Trigonal Al4W5 from first principles

This crystal was modelled from Ta4W5 (P-3m1; itself a constructed crystal) by replacing Ta by Al.

We optimised the atoms and lattice with plane-wave r2SCAN in our DFT code, keeping the symmetry. For comparison we relaxed it with PBEsol (our DFT code), the machine-learned potential PET-OMAD-S and MS-B86bl (VASP).

Computing times, on virtual CPUs of a shared AMD EPYC server
Method | k-points | One run
r2SCAN (our DFT code) | 8×8×4 | 38 s on 1 CPU
PBEsol (our DFT code) | 8×8×4 | 18 s on 1 CPU
MS-B86bl (VASP) | 8×8×4 | not given
PET-OMAD-S | n/a | under 1 s on 1 CPU
One run is the wall time to compute the 9-atom cell from scratch, at fixed geometry with those k-points, plus any analysis of its bands, orbitals and charges, which differs between methods.

A machine-learned potential finds that this structure, once disturbed, distorts and gains at least 150 meV per atom. r2SCAN: This metal's shear constants change too much with the k-mesh or smearing to give. MS-B86bl is a meta-GGA “made simple”, meant for molecules on metals. The density of states is a broadened average over interpolated bands, and can be 20% or more from the value at the Fermi level itself.

Property | r2SCAN | PBEsol | PET-OMAD-S | MS-B86bl
Formation energy (eV/atom) | 0.156 | 0.162 | 0.165 | 0.162
Volume per atom (Å³) | 15.33 | 15.19 | 15.18 | 15.34
Density of states at E_F (states/eV per atom) | 0.73 | 0.79 | n/a | 0.79
Highest phonon at Γ (cm⁻¹) | n/a | 346 | 363 | n/a

It has no band gap in r2SCAN, and the states at the Fermi level are mainly W d.

At 0 K, r2SCAN finds it unstable against strain. In r2SCAN it is unstable against its elements.

The crystal is trigonal (P-3m1). Its primitive cell in extended XYZ format, in Å:
9
Lattice="4.4602 0 0 -2.2301 3.8626 0 0 0 8.0069" pbc="T T T"
Al 0 0 2.626
Al 0 0 5.381
Al 0 2.575 0.994
Al 2.23 1.288 7.013
W 0 0 0
W 0 2.575 3.749
W 2.23 1.288 4.258
W 0 2.575 6.323
W 2.23 1.288 1.684